Relaxed point defects in Zr5N2 (C2/c)

Each is one defect in a periodic cell, named by the atoms that it adds and removes. Nearby atoms may have rearranged, and its site needn't be the most stable one. Unless it was free, the lattice is the bulk crystal's, which may come from another functional.

One interstitial Cu atom (CuN20Zr50), relaxed in PBEsol with the lattice free:
71
Lattice="-8.6732 2.7342 6.0113 7.2012 8.279 0.0093 3.0081 5.5162 -12.042" pbc="T T T"
Zr 2.657 5.945 -10.549
Zr 6.724 13.403 -9.847
Zr 3.77 8.611 -9.158
Zr 0.769 7.916 -8.971
Zr 7.951 10.689 -8.85
Zr 4.992 11.373 -8.214
N -0.183 9.651 -7.891
N 7.009 12.418 -7.849
Zr 1.871 5.101 -7.512
Zr 1.88 10.551 -7.517
N 3.956 9.663 -7.188
N 3.976 15.187 -7.228
Zr -1.267 5.804 -6.873
Zr 5.967 8.641 -6.829
Zr -1.209 11.35 -6.822
Zr 3.059 13.457 -6.193
Zr 3.019 7.915 -6.129
Zr -0.023 8.365 -6.104
Zr 7.188 11.359 -5.872
Zr 0.001 14.178 -5.88
Zr -2.919 7.875 -5.221
Zr 4.246 10.643 -5.196
N -0.944 6.777 -4.842
N 6.244 9.608 -4.824
N -0.932 12.408 -4.838
Zr 1.203 11.765 -4.601
Zr 1.142 5.906 -4.501
N 3.221 6.804 -4.183
N -3.951 9.603 -4.193
N 3.261 12.411 -4.186
Cu 0.512 9.563 -4.092
Zr -1.964 5.088 -3.838
Zr 5.249 7.861 -3.835
Zr -1.957 10.651 -3.811
Zr -4.873 5.921 -3.165
Zr 2.433 8.517 -3.044
Zr 6.438 10.652 -2.86
Zr -0.797 7.802 -2.797
Zr 3.53 5.836 -2.178
Zr -3.687 8.648 -2.182
Zr 3.5 11.418 -2.184
N -1.693 4.133 -1.826
N 5.524 6.909 -1.827
N -1.693 9.633 -1.802
Zr 0.386 5.038 -1.507
Zr 0.378 10.539 -1.494
N 2.467 4.14 -1.182
N -4.727 6.914 -1.184
N 2.479 9.672 -1.172
Zr -2.723 5.862 -0.821
Zr 4.499 8.638 -0.81
Zr -5.668 5.147 -0.168
Zr 1.52 2.406 -0.126
Zr 1.542 7.895 -0.134
Zr -1.494 3.085 0.128
Zr -1.491 8.591 0.165
Zr 2.748 5.126 0.824
Zr -4.426 7.852 0.815
Zr 2.758 10.636 0.814
N -2.442 1.323 1.161
N -2.426 6.832 1.188
Zr -0.363 5.916 1.506
Zr -0.349 11.445 1.494
N -5.482 4.078 1.793
N 1.71 6.838 1.825
Zr -3.484 5.115 2.17
Zr 0.77 8.59 2.844
Zr -6.417 5.815 2.859
Zr -2.227 7.865 3.183
Zr -5.196 3.082 3.786
Zr -1.088 10.574 4.503
